Relaxed structures from a DFT study of P on Ge's site in GeSi3 (P-4m2)

They can include metastable forms and reference structures, such as a clean host or a free molecule. Learned potentials proposed many of the starting structures, and made any amorphous part.

A periodic cell (Ge11PSi36, charge +1), relaxed in r2SCAN:
48
Lattice="-3.8855 -7.7711 -5.4926 3.8855 -7.7711 5.4926 -7.7711 3.8855 5.4926" pbc="T T T"
Si -5.836 -5.853 -2.763
Si -1.949 -11.637 -1.418
Si -5.831 -7.772 -1.4
Si -1.949 -7.778 -1.392
Si -5.837 -3.897 -1.433
Si -1.969 -3.906 -1.43
Ge -3.883 -11.649 0
Ge -3.896 -7.782 0.016
Ge -7.784 -3.898 0.005
Ge -3.903 -3.894 -0.005
Si -0.008 -13.64 1.357
Si -3.894 -9.728 1.417
Si 0.006 -9.716 1.418
Si -7.762 -5.835 1.399
Si -3.882 -5.832 1.397
Si 0.008 -5.827 1.415
Si -3.895 -1.954 1.396
Si -7.759 -1.95 1.391
Si -0.007 -1.904 1.358
Si -1.944 -9.714 2.749
Si -9.711 -5.802 2.726
Si -5.82 -5.824 2.744
Si -1.94 -5.823 2.744
Si -9.712 -1.98 2.723
Si -5.829 -1.951 2.749
Si -1.95 -1.917 2.728
Si -5.85 -9.71 2.762
Si -5.872 -11.658 4.115
Si -5.804 -7.764 4.081
Si -1.916 -7.767 4.078
Si 1.974 -7.764 4.12
Si -5.825 -3.889 4.085
Si -1.921 -3.873 4.063
Si -5.828 -0.009 4.081
Ge -7.756 -7.773 5.471
Ge -3.862 -7.774 5.493
Ge 0.01 -7.763 5.527
P 3.881 -7.77 5.488
Ge -7.763 -3.887 5.498
Ge -3.871 -3.874 5.474
Ge -7.782 0.003 5.468
Ge -3.892 0.001 5.493
Si -3.881 -5.82 6.872
Si -0.018 -5.807 6.905
Si -3.881 -1.944 6.882
Si -5.802 -5.828 8.25
Si -1.972 -5.831 8.253
Si -5.802 -1.932 8.251

A periodic cell (Ge23PSi72, charge +1), relaxed in r2SCAN:
96
Lattice="7.7711 0 -10.9852 3.8855 11.6566 -5.4926 7.7711 3.8855 10.9852" pbc="T T T"
Si 9.72 7.778 -12.398
Si 9.711 11.657 -12.379
Si 13.607 11.661 -12.374
Ge 11.652 7.773 -10.986
Ge 11.657 11.656 -10.983
Si 7.771 1.905 -9.611
Si 7.775 5.809 -9.585
Si 11.658 5.827 -9.587
Si 7.766 9.717 -9.568
Si 11.653 9.713 -9.582
Si 15.544 13.613 -9.571
Si 9.719 1.923 -8.25
Si 9.717 5.827 -8.244
Si 9.713 9.706 -8.233
Si 13.595 9.712 -8.239
Si 13.599 13.597 -8.235
Si 5.837 3.876 -6.907
Si 9.696 3.881 -6.91
Si 5.836 7.76 -6.9
Si 9.718 7.762 -6.888
Si 13.6 7.771 -6.896
Si 5.789 11.659 -6.87
Si 9.691 11.655 -6.904
Si 13.582 11.653 -6.897
Ge 7.767 3.879 -5.492
Ge 11.65 3.876 -5.508
Ge 7.773 7.767 -5.491
Ge 11.666 7.763 -5.483
Ge 7.752 11.655 -5.476
Ge 11.636 11.657 -5.493
Ge 15.528 11.657 -5.497
Si 3.882 1.935 -4.08
Si 7.77 1.939 -4.088
Si 3.89 5.843 -4.094
Si 7.775 5.823 -4.093
Si 11.656 5.807 -4.087
Si 7.777 9.707 -4.089
Si 11.654 9.713 -4.093
Si 15.539 9.715 -4.095
Si 3.884 9.754 -4.118
Si 11.654 13.6 -4.094
Si 15.532 13.593 -4.09
Si 5.831 5.83 -2.752
Si 5.834 9.739 -2.756
Si 13.598 9.719 -2.753
Si 17.476 13.621 -2.757
Si 5.827 1.946 -2.744
Si 9.717 5.828 -2.746
Si 13.615 5.829 -2.74
Si 9.718 9.715 -2.745
Si 9.719 13.598 -2.745
Si 13.592 13.599 -2.745
Si 1.954 3.895 -1.407
Si 5.838 3.89 -1.404
Si 9.731 3.885 -1.41
Si 13.641 3.885 -1.374
Si 5.81 7.777 -1.419
Si 9.71 7.773 -1.407
Si 13.589 7.777 -1.411
Si 9.715 11.656 -1.403
Si 13.597 11.656 -1.405
P 0.001 0.001 0
Ge 3.895 3.885 -0.001
Ge 7.786 3.888 -0.001
Ge 11.673 3.884 0.014
Ge 7.761 7.78 -0.016
Ge 11.651 7.769 -0.003
Ge 15.541 7.753 -0.026
Ge 7.785 11.663 0.014
Ge 11.657 11.653 -0.001
Ge 15.537 11.655 -0.002
Si 3.893 1.946 1.404
Si 7.763 5.835 1.391
Si 11.645 5.83 1.402
Si 7.766 9.711 1.401
Si 11.65 9.71 1.399
Si 11.652 13.598 1.395
Si 5.828 5.832 2.743
Si 9.702 5.833 2.743
Si 13.59 5.806 2.733
Si 9.709 9.71 2.742
Si 13.596 9.706 2.735
Si 9.73 13.595 2.758
Si 13.576 13.593 2.756
Si 5.825 3.887 4.081
Si 9.705 3.888 4.084
Si 9.711 7.771 4.088
Si 9.702 11.65 4.088
Ge 7.765 3.884 5.487
Ge 11.645 3.884 5.493
Ge 7.771 7.773 5.491
Ge 11.653 7.77 5.489
Ge 11.656 11.674 5.471
Si 7.768 5.825 6.886
Si 9.693 5.837 8.246
Si 9.713 9.72 8.229

A periodic cell (Ge11PSi36, charge +1), relaxed in HSE06:
48
Lattice="-3.8855 -7.7711 -5.4926 3.8855 -7.7711 5.4926 -7.7711 3.8855 5.4926" pbc="T T T"
Si -5.836 -5.853 -2.763
Si -1.949 -11.637 -1.418
Si -5.831 -7.772 -1.4
Si -1.949 -7.778 -1.392
Si -5.837 -3.897 -1.433
Si -1.969 -3.906 -1.43
Ge -3.883 -11.649 0
Ge -3.896 -7.782 0.016
Ge -7.784 -3.898 0.005
Ge -3.903 -3.894 -0.005
Si -0.008 -13.64 1.357
Si -3.894 -9.728 1.417
Si 0.006 -9.716 1.418
Si -7.762 -5.835 1.399
Si -3.882 -5.832 1.397
Si 0.008 -5.827 1.415
Si -3.895 -1.954 1.396
Si -7.759 -1.95 1.391
Si -0.007 -1.904 1.358
Si -1.944 -9.714 2.749
Si -9.711 -5.802 2.726
Si -5.82 -5.824 2.744
Si -1.94 -5.823 2.744
Si -9.712 -1.98 2.723
Si -5.829 -1.951 2.749
Si -1.95 -1.917 2.728
Si -5.85 -9.71 2.762
Si -5.872 -11.658 4.115
Si -5.804 -7.764 4.081
Si -1.916 -7.767 4.078
Si 1.974 -7.764 4.12
Si -5.825 -3.889 4.085
Si -1.921 -3.873 4.063
Si -5.828 -0.009 4.081
Ge -7.756 -7.773 5.471
Ge -3.862 -7.774 5.493
Ge 0.01 -7.763 5.527
P 3.881 -7.77 5.488
Ge -7.763 -3.887 5.498
Ge -3.871 -3.874 5.474
Ge -7.782 0.003 5.468
Ge -3.892 0.001 5.493
Si -3.881 -5.82 6.872
Si -0.018 -5.807 6.905
Si -3.881 -1.944 6.882
Si -5.802 -5.828 8.25
Si -1.972 -5.831 8.253
Si -5.802 -1.932 8.251

A periodic cell (Ge11PSi36, net moment 1 μB), relaxed in HSE06:
48
Lattice="-3.8855 -7.7711 -5.4926 3.8855 -7.7711 5.4926 -7.7711 3.8855 5.4926" pbc="T T T"
Si -5.835 -5.847 -2.758
Si -1.963 -11.639 -1.421
Si -5.829 -7.774 -1.405
Si -1.935 -7.772 -1.406
Si -5.847 -3.894 -1.428
Si -1.982 -3.905 -1.428
Ge -3.892 -11.65 0.005
Ge -3.881 -7.776 0.008
P -11.637 -3.889 0.01
Ge -7.793 -3.893 0.003
Ge -3.911 -3.895 0.002
Ge -0.016 -3.879 -0.02
Si -0.015 -13.636 1.364
Si -3.889 -9.723 1.412
Si 0.008 -9.718 1.413
Si -7.768 -5.829 1.397
Si -3.884 -5.829 1.399
Si 0.007 -5.823 1.414
Si -3.895 -1.958 1.396
Si -7.768 -1.949 1.39
Si -0.018 -1.913 1.374
Si -5.84 -9.71 2.745
Si -1.939 -9.712 2.749
Si -9.712 -5.802 2.728
Si -5.821 -5.823 2.743
Si -1.937 -5.824 2.746
Si -9.713 -1.973 2.72
Si -5.832 -1.952 2.745
Si -1.952 -1.928 2.735
Si -5.863 -11.652 4.084
Si -5.818 -7.768 4.074
Si -1.908 -7.767 4.079
Si 1.999 -7.768 4.122
Si -5.817 -3.888 4.085
Si -1.936 -3.877 4.071
Si -5.837 -0.005 4.074
Ge -7.767 -7.777 5.475
Ge -3.865 -7.772 5.488
Ge 0.031 -7.765 5.525
Ge -7.754 -3.884 5.499
Ge -3.875 -3.883 5.494
Ge -3.892 0.002 5.492
Si -3.884 -5.827 6.884
Si -0.013 -5.807 6.906
Si -3.885 -1.945 6.884
Si -1.962 -5.828 8.246
Si -5.801 -5.829 8.251
Si -5.802 -1.939 8.252

A periodic cell (Ge11PSi36, charge +1), relaxed in DD-RSH-CAM:
48
Lattice="-3.8855 -7.7711 -5.4926 3.8855 -7.7711 5.4926 -7.7711 3.8855 5.4926" pbc="T T T"
Si -5.836 -5.853 -2.763
Si -1.949 -11.637 -1.418
Si -5.831 -7.772 -1.4
Si -1.949 -7.778 -1.392
Si -5.837 -3.897 -1.433
Si -1.969 -3.906 -1.43
Ge -3.883 -11.649 0
Ge -3.896 -7.782 0.016
Ge -7.784 -3.898 0.005
Ge -3.903 -3.894 -0.005
Si -0.008 -13.64 1.357
Si -3.894 -9.728 1.417
Si 0.006 -9.716 1.418
Si -7.762 -5.835 1.399
Si -3.882 -5.832 1.397
Si 0.008 -5.827 1.415
Si -3.895 -1.954 1.396
Si -7.759 -1.95 1.391
Si -0.007 -1.904 1.358
Si -1.944 -9.714 2.749
Si -9.711 -5.802 2.726
Si -5.82 -5.824 2.744
Si -1.94 -5.823 2.744
Si -9.712 -1.98 2.723
Si -5.829 -1.951 2.749
Si -1.95 -1.917 2.728
Si -5.85 -9.71 2.762
Si -5.872 -11.658 4.115
Si -5.804 -7.764 4.081
Si -1.916 -7.767 4.078
Si 1.974 -7.764 4.12
Si -5.825 -3.889 4.085
Si -1.921 -3.873 4.063
Si -5.828 -0.009 4.081
Ge -7.756 -7.773 5.471
Ge -3.862 -7.774 5.493
Ge 0.01 -7.763 5.527
P 3.881 -7.77 5.488
Ge -7.763 -3.887 5.498
Ge -3.871 -3.874 5.474
Ge -7.782 0.003 5.468
Ge -3.892 0.001 5.493
Si -3.881 -5.82 6.872
Si -0.018 -5.807 6.905
Si -3.881 -1.944 6.882
Si -5.802 -5.828 8.25
Si -1.972 -5.831 8.253
Si -5.802 -1.932 8.251

A periodic cell (Ge11PSi36, net moment 1 μB), relaxed in DD-RSH-CAM:
48
Lattice="-3.8855 -7.7711 -5.4926 3.8855 -7.7711 5.4926 -7.7711 3.8855 5.4926" pbc="T T T"
Si -5.833 -5.85 -2.763
Si -1.967 -11.635 -1.425
Si -5.821 -7.773 -1.408
Si -1.931 -7.775 -1.405
Si -5.85 -3.898 -1.438
Si -1.99 -3.909 -1.437
Ge -3.895 -11.648 0.006
Ge -3.876 -7.781 0.015
P -11.639 -3.887 0.007
Ge -7.793 -3.894 0.002
Ge -3.917 -3.896 0
Ge -0.024 -3.88 -0.023
Si -0.014 -13.639 1.359
Si -3.895 -9.728 1.422
Si 0.009 -9.72 1.419
Si -7.769 -5.828 1.399
Si -3.886 -5.828 1.401
Si 0.009 -5.823 1.416
Si -7.766 -1.953 1.393
Si -3.896 -1.961 1.4
Si -0.017 -1.908 1.365
Si -1.939 -9.713 2.749
Si -9.715 -5.799 2.725
Si -5.823 -5.823 2.744
Si -1.937 -5.823 2.743
Si -9.714 -1.98 2.72
Si -5.831 -1.952 2.749
Si -1.949 -1.923 2.731
Si -5.847 -9.711 2.756
Si -5.868 -11.655 4.09
Si -5.812 -7.767 4.076
Si -1.897 -7.766 4.072
Si 2.001 -7.765 4.12
Si -5.817 -3.89 4.082
Si -1.933 -3.874 4.06
Si -5.838 -0.005 4.074
Ge -7.768 -7.776 5.473
Ge -3.854 -7.775 5.489
Ge 0.035 -7.763 5.533
Ge -7.75 -3.886 5.504
Ge -3.871 -3.879 5.488
Ge -3.888 0.002 5.491
Si -3.887 -5.823 6.88
Si -0.02 -5.802 6.912
Si -3.885 -1.946 6.885
Si -5.8 -5.825 8.255
Si -1.97 -5.827 8.25
Si -5.801 -1.937 8.256
